Relaxed crystal structures

MgIrIn (Fddd), relaxed in r2SCAN+rVV10:
{"group": "Fddd", "origin": 2, "cell": {"a": 5.187, "b": 10.013, "c": 17.747}, "sites": [["Mg", "16g", 0.125, 0.125, 0.0287], ["Ir", "16g", 0.125, 0.125, 0.496], ["In", "16f", 0.125, 0.4729, 0.125]]}

BaMgIr (P4/nmm), relaxed in r2SCAN+rVV10:
{"group": "P4/nmm", "origin": 2, "cell": {"a": 4.287, "c": 8.084}, "sites": [["Mg", "2a", 0.75, 0.25, 0], ["Ir", "2c", 0.25, 0.25, 0.2058], ["Ba", "2c", 0.25, 0.25, 0.6611]]}

Ba3Mg4Ir4 (I4/mmm), relaxed in r2SCAN+rVV10:
{"group": "I4/mmm", "cell": {"a": 4.344, "c": 27.149}, "sites": [["Ba", "2a", 0, 0, 0], ["Ba", "4e", 0, 0, 0.2967], ["Mg", "8g", 0, 0.5, 0.1036], ["Ir", "4e", 0, 0, 0.4539], ["Ir", "4e", 0, 0, 0.1652]]}

SrMgIr (P4/nmm), relaxed in r2SCAN+rVV10:
{"group": "P4/nmm", "origin": 2, "cell": {"a": 4.25, "c": 7.644}, "sites": [["Mg", "2a", 0.75, 0.25, 0], ["Ir", "2c", 0.25, 0.25, 0.2158], ["Sr", "2c", 0.25, 0.25, 0.6546]]}

Ba2MgIr2 (C2/m), relaxed in r2SCAN+rVV10:
{"group": "C2/m", "cell": {"a": 8.878, "b": 5.566, "c": 5.87, "beta": 112.54}, "sites": [["Mg", "2a", 0, 0, 0], ["Ir", "4e", 0.25, 0.25, 0], ["Ba", "4i", 0.6238, 0, 0.3417]]}

Ba2MgIr2 (Immm), relaxed in r2SCAN+rVV10:
{"group": "Immm", "cell": {"a": 4.47, "b": 5.702, "c": 10.067}, "sites": [["Mg", "2a", 0, 0, 0], ["Ir", "4h", 0, 0.2265, 0.5], ["Ba", "4j", 0.5, 0, 0.3039]]}

BaMg2Ir2 (P4/nmm), relaxed in r2SCAN+rVV10:
{"group": "P4/nmm", "origin": 2, "cell": {"a": 4.248, "c": 11.434}, "sites": [["Mg", "4f", 0.75, 0.25, 0.1414], ["Ir", "2c", 0.25, 0.25, -0.0003], ["Ir", "2c", 0.25, 0.25, 0.2933], ["Ba", "2c", 0.25, 0.25, 0.615]]}

Ba3MgIr2 (Fd-3m), relaxed in r2SCAN+rVV10:
{"group": "Fd-3m", "origin": 2, "cell": {"a": 13.792}, "sites": [["Mg", "16c", 0, 0, 0], ["Ir", "32e", 0.194, 0.194, 0.194], ["Ba", "48f", 0.4213, 0.125, 0.125]]}

Ba2Mg4Ir3 (I4/mmm), relaxed in r2SCAN+rVV10:
{"group": "I4/mmm", "cell": {"a": 4.315, "c": 22.018}, "sites": [["Ir", "2a", 0, 0, 0], ["Mg", "8g", 0, 0.5, 0.0689], ["Ir", "4e", 0, 0, 0.3529], ["Ba", "4e", 0, 0, 0.1927]]}

Ba3Mg2Ir4 (Amm2), relaxed in PBEsol:
{"group": "Amm2", "cell": {"a": 4.547, "b": 4.411, "c": 22.253}, "sites": [["Mg", "2b", 0.5, 0, -0.0002], ["Mg", "2a", 0, 0, 0.5], ["Ir", "2b", 0.5, 0, 0.4273], ["Ir", "2a", 0, 0, 0.0685], ["Ir", "2a", 0, 0, 0.1809], ["Ir", "2a", 0, 0, 0.7228], ["Ba", "2a", 0, 0, 0.8834], ["Ba", "2b", 0.5, 0, 0.6208], ["Ba", "2b", 0.5, 0, 0.2787]]}

Ba3MgIr2 (Cmcm), relaxed in r2SCAN+rVV10:
{"group": "Cmcm", "cell": {"a": 15.977, "b": 10.09, "c": 4.932}, "sites": [["Ba", "4c", 0, 0.3739, 0.25], ["Ba", "8g", 0.1746, 0.8204, 0.25], ["Mg", "4c", 0, 0.0489, 0.25], ["Ir", "8e", 0.3287, 0, 0]]}

Mg2Ir3Te6 (P-31m), relaxed in PBEsol:
{"group": "P-31m", "cell": {"a": 7.231, "c": 5.682}, "sites": [["Ir", "1a", 0, 0, 0], ["Ir", "2c", "1/3", "2/3", 0], ["Mg", "2d", "1/3", "2/3", 0.5], ["Te", "6k", 0.3256, 0, 0.2179]]}

Ac2MgIr (Fm-3m), relaxed in r2SCAN+rVV10:
{"group": "Fm-3m", "cell": {"a": 7.675}, "sites": [["Ir", "4a", 0, 0, 0], ["Mg", "4b", 0.5, 0.5, 0.5], ["Ac", "8c", 0.25, 0.25, 0.25]]}

Ac4Mg3Ir2 (P2/m), relaxed in r2SCAN+rVV10:
{"group": "P2/m", "cell": {"a": 7.533, "b": 4.322, "c": 9.403, "beta": 105.8}, "sites": [["Mg", "1b", 0, 0.5, 0], ["Mg", "2m", 0.2991, 0, 0.0038], ["Ir", "1g", 0.5, 0, 0.5], ["Ir", "1f", 0, 0.5, 0.5], ["Ac", "2m", 0.1103, 0, 0.3293], ["Ac", "2n", 0.6036, 0.5, 0.3151]]}

Ac8Mg7Ir4 (P-3), relaxed in r2SCAN+rVV10:
{"group": "P-3", "cell": {"a": 8.514, "c": 9.928}, "sites": [["Mg", "1a", 0, 0, 0], ["Mg", "6g", 0.1366, 0.4277, 0.0234], ["Ir", "1b", 0, 0, 0.5], ["Ir", "3f", 0.5, 0, 0.5], ["Ac", "2d", "1/3", "2/3", 0.3421], ["Ac", "6g", 0.8354, 0.6684, 0.3337]]}

Ac3MgIr (Cmcm), relaxed in PBEsol:
{"group": "Cmcm", "cell": {"a": 4.249, "b": 14.655, "c": 11.521}, "sites": [["Ir", "4a", 0, 0, 0], ["Mg", "4c", 0, 0.2516, 0.25], ["Ac", "4c", 0, 0.954, 0.25], ["Ac", "8f", 0, 0.6334, 0.0387]]}

Ac3MgIr (Cmcm), relaxed in r2SCAN+rVV10:
{"group": "Cmcm", "cell": {"a": 4.299, "b": 14.833, "c": 11.613}, "sites": [["Ir", "4a", 0, 0, 0], ["Mg", "4c", 0, 0.2514, 0.25], ["Ac", "4c", 0, 0.9524, 0.25], ["Ac", "8f", 0, 0.6325, 0.0394]]}

Ac12Mg8Ir5 (F-43m), relaxed in PBEsol:
{"group": "F-43m", "cell": {"a": 14.451}, "sites": [["Ac", "24g", 0.5463, 0.25, 0.25], ["Ac", "24f", 0.1901, 0, 0], ["Mg", "16e", 0.3293, 0.3293, 0.3293], ["Mg", "16e", 0.5757, 0.5757, 0.5757], ["Ir", "16e", 0.1405, 0.1405, 0.1405], ["Ir", "4d", 0.75, 0.75, 0.75]]}

Ac3MgIr (R3m), relaxed in PBEsol:
{"group": "R3m", "cell": {"a": 10.445, "c": 25.668}, "sites": [["Ac", "9b", 0.1272, 0.8728, 0.8157], ["Ac", "9b", 0.8615, 0.1385, 0.6891], ["Ac", "9b", 0.1265, 0.8735, 0.066], ["Ac", "9b", 0.8764, 0.1236, 0.9407], ["Ac", "9b", 0.4578, 0.5422, 0.8899], ["Mg", "3a", 0, 0, 0.3351], ["Mg", "3a", 0, 0, 0.5841], ["Mg", "9b", 0.1007, 0.8993, 0.4796], ["Ir", "3a", 0, 0, 0.1444], ["Ir", "9b", 0.1884, 0.8116, 0.9588], ["Ir", "3a", 0, 0, 0.7476]]}

Ac3MgIr (R3m), relaxed in r2SCAN+rVV10:
{"group": "R3m", "cell": {"a": 10.549, "c": 25.882}, "sites": [["Ac", "9b", 0.1263, 0.8737, 0.8157], ["Ac", "9b", 0.8616, 0.1384, 0.6893], ["Ac", "9b", 0.1269, 0.8731, 0.0662], ["Ac", "9b", 0.8763, 0.1237, 0.9408], ["Ac", "9b", 0.4574, 0.5426, 0.8901], ["Mg", "3a", 0, 0, 0.3358], ["Mg", "3a", 0, 0, 0.5831], ["Mg", "9b", 0.0996, 0.9004, 0.48], ["Ir", "3a", 0, 0, 0.1447], ["Ir", "9b", 0.1889, 0.8111, 0.9595], ["Ir", "3a", 0, 0, 0.7475]]}

Ac3MgIr (Imm2), relaxed in r2SCAN+rVV10:
{"group": "Imm2", "cell": {"a": 10.594, "b": 10.529, "c": 14.976}, "sites": [["Ir", "2a", 0, 0, 0], ["Mg", "2a", 0, 0, 0.1761], ["Ac", "2a", 0, 0, 0.8024], ["Ac", "8e", 0.1897, 0.1937, -0.0105], ["Ac", "2b", 0, 0.5, 0.9258], ["Ac", "2b", 0, 0.5, 0.5476], ["Ac", "8e", 0.3075, 0.184, 0.2352], ["Ir", "4c", 0.2236, 0, 0.3849], ["Ir", "4d", 0, 0.2213, 0.5961], ["Ac", "4c", 0.1859, 0, 0.5857], ["Ac", "4d", 0, 0.1835, 0.3885], ["Mg", "4c", 0.3486, 0, 0.8124], ["Mg", "4d", 0, 0.345, 0.162]]}

Ac3MgIr (Pnma), relaxed in r2SCAN+rVV10:
{"group": "Pnma", "cell": {"a": 8.162, "b": 11.656, "c": 8.003}, "sites": [["Mg", "4c", 0.0602, 0.25, 0.9762], ["Ir", "4b", 0, 0, 0.5], ["Ac", "4c", 0.5015, 0.25, 0.0704], ["Ac", "8d", 0.3008, 0.031, 0.6981]]}
